Relaxed structures: MoSTe on PdS2

In the stack, the two sheets are strained by up to about 3% to share a cell.

The stack (Mo15Pd10S35Te15), relaxed in r2SCAN+rVV10:
75
Lattice="12.1151 0 0 0.3383 12.1898 0 0 0 22.146" pbc="T T F"
S 5.851 0.783 6.994
S 10.495 1.508 6.966
S 1.079 3.222 6.995
S 5.705 3.946 6.981
S 8.409 5.663 6.978
S 0.925 6.379 6.991
S 3.632 8.106 6.962
S 8.264 8.822 6.982
S 10.975 10.536 6.99
S 3.484 11.265 6.983
Pd 12.114 -0.001 7.661
Pd 3.67 1.218 7.667
Pd 7.332 2.434 7.653
Pd 11.006 3.652 7.659
Pd 2.556 4.876 7.667
Pd 6.228 6.094 7.658
Pd 9.887 7.314 7.657
Pd 1.449 8.526 7.654
Pd 5.109 9.754 7.654
Pd 8.791 10.964 7.655
S 8.981 0.928 8.283
S 1.483 1.653 8.31
S 4.2 3.373 8.318
S 8.808 4.091 8.288
S 11.518 5.807 8.308
S 4.037 6.549 8.289
S 6.748 8.251 8.304
S 11.375 8.97 8.308
S 1.971 10.675 8.3
S 6.603 11.401 8.3
Te 5.426 0.452 11.792
Te 8.675 1.258 11.814
Te 11.929 2.068 11.79
Te 3.072 2.876 11.8
Te 6.333 3.689 11.785
Te 9.595 4.504 11.807
Te 0.732 5.311 11.793
Te 3.977 6.115 11.811
Te 7.23 6.929 11.793
Te 10.48 7.749 11.79
Te 1.62 8.561 11.782
Te 4.87 9.377 11.779
Te 8.129 10.191 11.78
Te 11.381 11.01 11.779
Te 2.522 11.829 11.797
Mo 0.309 0.175 13.675
Mo 3.564 0.988 13.685
Mo 6.811 1.803 13.685
Mo 10.073 2.611 13.686
Mo 1.205 3.422 13.68
Mo 4.465 4.229 13.682
Mo 7.716 5.046 13.68
Mo 10.976 5.864 13.68
Mo 2.105 6.674 13.681
Mo 5.362 7.488 13.676
Mo 8.612 8.299 13.672
Mo 11.867 9.114 13.667
Mo 3.004 9.925 13.669
Mo 6.258 10.738 13.665
Mo 9.511 11.545 13.674
S 5.433 0.435 15.141
S 8.682 1.248 15.143
S 11.939 2.063 15.144
S 3.074 2.879 15.145
S 6.331 3.692 15.146
S 9.587 4.506 15.144
S 0.722 5.316 15.144
S 3.975 6.126 15.143
S 7.23 6.941 15.14
S 10.483 7.758 15.136
S 1.618 8.569 15.135
S 4.874 9.383 15.132
S 8.123 10.189 15.134
S 11.38 11 15.135
S 2.516 11.813 15.14
